Relaxed structures from a DFT study of gaseous AlMe2I; name: iododimethylaluminium

They can include metastable forms and fragments. An ion may have rearranged or come apart. Learned potentials proposed many of the starting structures.

The neutral form of AlMe2I (1 Al, 2 C, 6 H and 1 I atoms, singlet), relaxed in ωB97X-D3(BJ):
10
pbc="F F F"
Al -0.22 -0.001 0.507
C -1.342 -0.668 -0.931
H -1.895 -1.56 -0.624
H -0.771 -0.904 -1.833
H -2.09 0.086 -1.202
C 1.598 0.664 0.341
H 1.901 0.803 -0.701
H 2.299 -0.042 0.8
H 1.721 1.614 0.868
I -1.202 0.006 2.774

The cation of AlMe2I (1 Al, 2 C, 6 H and 1 I atoms, charge +1, doublet), relaxed in ωB97X-D3(BJ):
10
pbc="F F F"
Al -0.087 0.004 0.195
C -1.458 -0.688 -0.957
H -1.764 -1.694 -0.654
H -1.088 -0.741 -1.984
H -2.346 -0.05 -0.948
C 1.7 0.679 0.399
H 2.203 0.698 -0.571
H 2.288 0.051 1.074
H 1.7 1.696 0.802
I -1.147 0.044 2.643

The anion of AlMe2I (1 Al, 2 C, 6 H and 1 I atoms, charge -1, doublet), relaxed in ωB97X-D3(BJ):
10
pbc="F F F"
Al 0.08 -0.749 0.553
C -1.294 -0.626 -0.897
H -2.149 -1.285 -0.716
H -0.869 -0.887 -1.875
H -1.675 0.403 -0.96
C 1.558 0.581 0.322
H 2.136 0.384 -0.59
H 2.254 0.578 1.167
H 1.136 1.592 0.242
I -1.177 0.009 2.755
